Relaxed surfaces of InPd3 (Pm-3m)

Miller indices refer to the conventional cell with roughly a = 4.0 Å. A slab's termination, or an adsorbate's site, needn't be the most stable one. Unless it was free, the lattice is the bulk crystal's, which may come from another functional.

A (111) slab (4 In and 12 Pd atoms), relaxed in r2SCAN:
16
Lattice="5.6551 0 0 2.8275 4.8974 0 0 0 21.266" pbc="T T F"
In 0 0 7.155
Pd 2.828 0.003 7.239
Pd 1.417 2.447 7.239
Pd 4.238 2.447 7.239
Pd 1.405 0.811 9.493
Pd 4.25 0.811 9.493
Pd 2.828 3.275 9.493
In 5.655 3.265 9.492
In 2.828 1.632 11.774
Pd 5.655 1.623 11.773
Pd 4.233 4.086 11.773
Pd 7.077 4.086 11.773
Pd 4.244 2.45 14.027
Pd 7.066 2.45 14.027
Pd 5.655 4.894 14.027
In 0 0 14.111

A (111) slab with H added as an adsorbate (1 H, 12 In and 36 Pd atoms), relaxed in r2SCAN with the first 24 atoms held:
49
Lattice="8.4826 4.8974 0 0 9.7949 0 0 0 21.266" pbc="T T F"
In 0 0 5.905
In 2.828 4.897 5.905
In 5.655 9.795 5.905
Pd 1.417 2.447 5.989
Pd 4.238 2.447 5.989
Pd 0 4.901 5.989
Pd 5.655 4.901 5.989
Pd 1.411 7.344 5.989
Pd 4.244 7.344 5.989
Pd 7.066 7.344 5.989
Pd 2.828 9.798 5.989
Pd 7.072 12.242 5.989
Pd 1.405 0.811 8.243
In 0 3.265 8.242
Pd 2.828 3.275 8.243
In 5.655 3.265 8.242
Pd 1.422 5.709 8.243
Pd 4.233 5.709 8.243
Pd 7.077 5.709 8.243
Pd 0 8.172 8.243
In 2.828 8.162 8.242
Pd 5.655 8.172 8.243
Pd 4.25 10.606 8.243
Pd 7.06 10.606 8.243
Pd 0 1.632 10.538
Pd 1.414 4.081 10.538
Pd 4.225 4.081 10.521
Pd 7.077 4.095 10.521
In 0 6.538 10.515
Pd 2.819 6.516 10.521
In 5.648 6.526 10.515
Pd 1.406 8.993 10.521
Pd 4.257 8.979 10.521
Pd 7.069 8.979 10.538
In 2.834 11.423 10.515
Pd 5.663 11.414 10.521
Pd 1.446 2.43 12.83
Pd 0 4.935 12.83
Pd 5.647 4.892 12.775
Pd 4.232 7.342 12.775
Pd 7.036 7.327 12.83
Pd 1.415 7.356 12.775
Pd 2.836 9.789 12.775
Pd 4.251 12.239 12.775
Pd 7.068 12.254 12.775
In 2.836 4.902 12.859
In 0 9.785 12.859
In 5.647 9.8 12.859
H 0 3.265 13.444

A (111) slab with H added as an adsorbate (1 H, 12 In and 36 Pd atoms), relaxed in r2SCAN with the first 24 atoms held:
49
Lattice="8.4826 4.8974 0 0 9.7949 0 0 0 21.266" pbc="T T F"
In 0 0 5.905
In 2.828 4.897 5.905
In 5.655 9.795 5.905
Pd 1.417 2.447 5.989
Pd 4.238 2.447 5.989
Pd 0 4.901 5.989
Pd 5.655 4.901 5.989
Pd 1.411 7.344 5.989
Pd 4.244 7.344 5.989
Pd 7.066 7.344 5.989
Pd 2.828 9.798 5.989
Pd 7.072 12.242 5.989
Pd 1.405 0.811 8.243
In 0 3.265 8.242
Pd 2.828 3.275 8.243
In 5.655 3.265 8.242
Pd 1.422 5.709 8.243
Pd 4.233 5.709 8.243
Pd 7.077 5.709 8.243
Pd 0 8.172 8.243
In 2.828 8.162 8.242
Pd 5.655 8.172 8.243
Pd 4.25 10.606 8.243
Pd 7.06 10.606 8.243
In 2.828 1.632 10.518
Pd 1.428 4.09 10.52
Pd 4.241 4.089 10.529
Pd 7.069 4.089 10.529
In 0 6.53 10.518
Pd 2.834 6.526 10.529
Pd 8.476 6.526 10.529
Pd 1.399 8.987 10.52
Pd 4.248 8.975 10.529
Pd 7.062 8.975 10.529
Pd 5.655 11.411 10.52
In 5.655 6.53 10.561
Pd 1.415 2.46 12.765
Pd 0.01 4.893 12.765
Pd 1.412 7.357 12.765
Pd 2.817 9.79 12.765
Pd 4.25 12.237 12.765
Pd 7.06 12.237 12.765
In 2.839 4.904 12.862
Pd 5.655 4.896 12.859
In 8.471 4.904 12.862
Pd 4.24 7.347 12.859
Pd 7.07 7.347 12.859
In 5.655 9.782 12.862
H 5.655 6.53 13.68

A (111) slab with CO added as an adsorbate (1 C, 12 In, 1 O and 36 Pd atoms), relaxed in r2SCAN with the first 24 atoms held:
50
Lattice="8.4826 4.8974 0 0 9.7949 0 0 0 21.266" pbc="T T F"
In 0 0 5.905
In 2.828 4.897 5.905
In 5.655 9.795 5.905
Pd 1.417 2.447 5.989
Pd 4.238 2.447 5.989
Pd 0 4.901 5.989
Pd 5.655 4.901 5.989
Pd 1.411 7.344 5.989
Pd 4.244 7.344 5.989
Pd 7.066 7.344 5.989
Pd 2.828 9.798 5.989
Pd 7.072 12.242 5.989
Pd 1.405 0.811 8.243
In 0 3.265 8.242
Pd 2.828 3.275 8.243
In 5.655 3.265 8.242
Pd 1.422 5.709 8.243
Pd 4.233 5.709 8.243
Pd 7.077 5.709 8.243
Pd 0 8.172 8.243
In 2.828 8.162 8.242
Pd 5.655 8.172 8.243
Pd 4.25 10.606 8.243
Pd 7.06 10.606 8.243
Pd 0 1.625 10.517
In 2.828 1.632 10.518
Pd 1.411 4.094 10.536
Pd 4.236 4.085 10.517
In 0 6.53 10.547
Pd 2.814 6.526 10.536
In 5.655 6.53 10.518
Pd 1.404 8.969 10.537
Pd 4.247 8.982 10.517
Pd 7.072 8.992 10.536
Pd 5.668 11.423 10.536
Pd 7.079 13.867 10.536
In 0 0.029 12.841
Pd 1.409 2.458 12.77
In 2.853 4.883 12.84
Pd 5.661 4.889 12.77
Pd 4.231 7.347 12.77
Pd 7.075 7.357 12.77
Pd 2.822 9.785 12.77
In 5.631 9.781 12.841
Pd 4.253 12.244 12.77
Pd 0.001 4.917 12.91
Pd 1.398 7.336 12.913
Pd 7.085 12.235 12.91
C 0.003 6.529 14.25
O 8.479 11.423 15.421

A (111) slab with CO added as an adsorbate (1 C, 12 In, 1 O and 36 Pd atoms), relaxed in r2SCAN with the first 24 atoms held:
50
Lattice="8.4826 4.8974 0 0 9.7949 0 0 0 21.266" pbc="T T F"
In 0 0 5.905
In 2.828 4.897 5.905
In 5.655 9.795 5.905
Pd 1.417 2.447 5.989
Pd 4.238 2.447 5.989
Pd 0 4.901 5.989
Pd 5.655 4.901 5.989
Pd 1.411 7.344 5.989
Pd 4.244 7.344 5.989
Pd 7.066 7.344 5.989
Pd 2.828 9.798 5.989
Pd 7.072 12.242 5.989
Pd 1.405 0.811 8.243
In 0 3.265 8.242
Pd 2.828 3.275 8.243
In 5.655 3.265 8.242
Pd 1.422 5.709 8.243
Pd 4.233 5.709 8.243
Pd 7.077 5.709 8.243
Pd 0 8.172 8.243
In 2.828 8.162 8.242
Pd 5.655 8.172 8.243
Pd 4.25 10.606 8.243
Pd 7.06 10.606 8.243
In 2.827 1.633 10.51
Pd 4.231 4.086 10.514
Pd 7.078 4.088 10.514
In 0 6.53 10.51
Pd 2.826 6.519 10.514
In 5.655 6.53 10.51
Pd 1.405 8.986 10.514
Pd 4.252 8.983 10.514
Pd 5.657 11.416 10.514
Pd 0 1.631 10.557
Pd 1.415 4.082 10.557
Pd 7.067 8.98 10.557
Pd 4.224 2.469 12.76
In 2.882 4.929 12.841
Pd 5.681 4.902 12.76
Pd 1.423 7.322 12.76
Pd 4.258 7.366 12.76
In 0 9.732 12.841
Pd 2.802 9.8 12.76
In 5.601 9.826 12.841
Pd 7.06 12.219 12.76
Pd 1.417 2.447 12.932
Pd 0 4.902 12.932
Pd 7.066 7.344 12.932
C 0 3.265 14.173
O 0 3.265 15.352
